Relaxed crystal structures

PtTeIBr (P21/m), relaxed in optB86b-vdW:
{"group": "P2_1/m", "cell": {"a": 7.009, "b": 4.01, "c": 8.295, "beta": 108.45}, "sites": [["Pt", "2e", 0.2475, 0.25, 0.0096], ["Te", "2e", 0.9818, 0.25, 0.1737], ["I", "2e", 0.4905, 0.25, 0.8028], ["Br", "2e", 0.7938, 0.25, 0.5562]]}

PtTe (R-3m), relaxed in optB86b-vdW:
{"group": "R-3m", "cell": {"a": 3.99, "c": 20.153}, "sites": [["Pt", "6c", 0, 0, 0.3696], ["Te", "6c", 0, 0, 0.0982]]}

La3PtTeI2 (R3m), relaxed in optB86b-vdW:
{"group": "R3m", "cell": {"a": 4.312, "c": 45.072}, "sites": [["I", "3a", 0, 0, 0], ["La", "3a", 0, 0, 0.7158], ["Pt", "3a", 0, 0, 0.4184], ["La", "3a", 0, 0, 0.1216], ["Te", "3a", 0, 0, 0.8363], ["La", "3a", 0, 0, 0.5468], ["I", "3a", 0, 0, 0.2598]]}

Y3PtTeI2 (R3m), relaxed in optB86b-vdW:
{"group": "R3m", "cell": {"a": 4.129, "c": 43.246}, "sites": [["I", "3a", 0, 0, 0], ["Y", "3a", 0, 0, 0.7155], ["Pt", "3a", 0, 0, 0.4179], ["Y", "3a", 0, 0, 0.1197], ["Te", "3a", 0, 0, 0.8351], ["Y", "3a", 0, 0, 0.5448], ["I", "3a", 0, 0, 0.2569]]}

Y3PtTeBr2 (R3m), relaxed in optB86b-vdW:
{"group": "R3m", "cell": {"a": 4.057, "c": 41.24}, "sites": [["Br", "3a", 0, 0, 0], ["Y", "3a", 0, 0, 0.712], ["Pt", "3a", 0, 0, 0.4171], ["Y", "3a", 0, 0, 0.1215], ["Te", "3a", 0, 0, 0.8406], ["Y", "3a", 0, 0, 0.5534], ["Br", "3a", 0, 0, 0.2617]]}

PtSc3TeI2 (R3m), relaxed in r2SCAN+rVV10:
{"group": "R3m", "cell": {"a": 3.978, "c": 41.561}, "sites": [["I", "3a", 0, 0, 0], ["Sc", "3a", 0, 0, 0.7143], ["Pt", "3a", 0, 0, 0.4153], ["Sc", "3a", 0, 0, 0.1148], ["Te", "3a", 0, 0, 0.8299], ["Sc", "3a", 0, 0, 0.5385], ["I", "3a", 0, 0, 0.2497]]}

Lu3PtTeI2 (R3m), relaxed in optB86b-vdW:
{"group": "R3m", "cell": {"a": 4.064, "c": 42.977}, "sites": [["I", "3a", 0, 0, 0], ["Lu", "3a", 0, 0, 0.7156], ["Pt", "3a", 0, 0, 0.4173], ["Lu", "3a", 0, 0, 0.1177], ["Te", "3a", 0, 0, 0.8347], ["Lu", "3a", 0, 0, 0.5435], ["I", "3a", 0, 0, 0.2549]]}

Y3PtTeI2 (R3m), relaxed in r2SCAN+rVV10:
{"group": "R3m", "cell": {"a": 4.154, "c": 43.477}, "sites": [["I", "3a", 0, 0, 0], ["Y", "3a", 0, 0, 0.7153], ["Pt", "3a", 0, 0, 0.4173], ["Y", "3a", 0, 0, 0.1185], ["Te", "3a", 0, 0, 0.8341], ["Y", "3a", 0, 0, 0.5432], ["I", "3a", 0, 0, 0.2549]]}
